Relaxed surfaces of SbAsGeO7 (P21)

Miller indices refer to the conventional cell with roughly a = 5.0 Å, b = 8.1 Å, c = 7.4 Å, beta = 106.8°. A slab's termination, or an adsorbate's site, needn't be the most stable one. Unless it was free, the lattice is the bulk crystal's, which may come from another functional.

A (001) slab (4 As, 4 Ge, 28 O and 4 Sb atoms), relaxed in r2SCAN+rVV10:
40
Lattice="4.9926 0 0 0 7.9137 0 0 0 30.0856" pbc="T T F"
O 2.199 4.499 7.006
As 2.079 3.83 8.446
O 2.975 2.368 8.761
O 0.426 3.351 8.798
O 2.502 4.919 9.741
Sb 4.471 2.176 10.013
O 3.697 0.473 10.548
O 1.17 1.758 10.817
Ge 2.186 0.51 11.438
Ge 2.901 4.634 11.431
O 3.834 3.153 11.507
O 1.384 6.905 11.583
O 3.938 5.904 12.006
O 1.512 4.384 12.455
O 2.526 1.012 13.131
Sb 0.553 5.938 13.075
O 4.694 7.469 14.048
O 4.659 4.677 14.337
O 2.082 6.424 14.347
As 3.052 7.81 14.301
O 3.101 0.72 15.749
O 0.685 2.467 15.738
As 4.707 3.853 15.785
O 3.066 3.512 16.037
Sb 2.214 1.981 17.01
O 0.241 4.969 16.954
O 1.255 0.427 17.631
O 3.821 1.947 18.079
O 1.383 2.948 18.502
Ge 0.581 4.467 18.648
O 3.926 7.11 18.578
Ge 4.858 0.677 18.654
O 1.597 5.715 19.269
O 4.062 4.43 19.538
Sb 3.288 6.133 20.073
O 0.265 0.962 20.344
O 4.784 6.325 21.325
O 2.341 7.308 21.288
As 0.688 7.787 21.64
O 0.568 0.542 23.08

A (001) slab (6 As, 6 Ge, 42 O and 6 Sb atoms), relaxed in r2SCAN+rVV10 with the first 26 atoms held:
60
Lattice="4.9926 0 0 0 7.9137 0 0 0 37.2606" pbc="T T F"
O 4.667 4.637 14.315
O 2.067 6.411 14.345
As 3.03 7.804 14.302
O 0.7 2.454 15.741
O 3.093 0.681 15.77
As 4.729 3.847 15.783
O 3.098 3.488 16.054
O 0.263 4.996 16.918
Sb 2.216 1.967 17.015
O 1.254 0.42 17.654
O 3.802 1.856 18.106
O 1.453 3.004 18.466
Ge 0.697 4.55 18.608
Ge 4.837 0.593 18.653
O 4.081 6.961 18.795
O 1.732 5.813 19.154
O 4.28 4.376 19.607
Sb 3.318 5.924 20.246
O 0.278 1.039 20.343
O 2.436 7.445 21.207
O 2.441 4.637 21.49
O 4.834 6.411 21.52
As 0.805 7.804 21.477
O 0.867 0.681 22.946
O 3.467 2.454 22.916
As 2.504 3.847 22.958
O 2.185 4.485 6.998
As 2.07 3.823 8.442
O 2.966 2.362 8.762
O 0.417 3.349 8.801
O 2.503 4.919 9.729
Sb 4.461 2.174 10.016
O 3.687 0.474 10.558
O 1.16 1.76 10.821
Ge 2.174 0.512 11.444
Ge 2.89 4.634 11.421
O 3.819 3.151 11.508
O 1.373 6.908 11.587
O 3.925 5.901 12.001
O 1.497 4.382 12.435
O 2.506 1.015 13.142
Sb 0.538 5.93 13.071
O 4.672 7.456 14.048
O 0.862 3.499 23.213
O 3.028 4.972 24.118
Sb 0.003 1.973 24.189
O 4.037 0.425 24.825
O 1.609 1.945 25.26
O 4.161 2.951 25.673
Ge 2.644 0.677 25.84
Ge 3.36 4.469 25.816
O 1.715 7.108 25.753
O 4.373 5.717 26.44
O 1.847 4.431 26.702
Sb 1.073 6.131 27.245
O 3.031 0.962 27.532
O 2.568 6.319 28.498
O 0.124 7.306 28.459
As 3.464 7.78 28.819
O 3.349 0.528 30.263
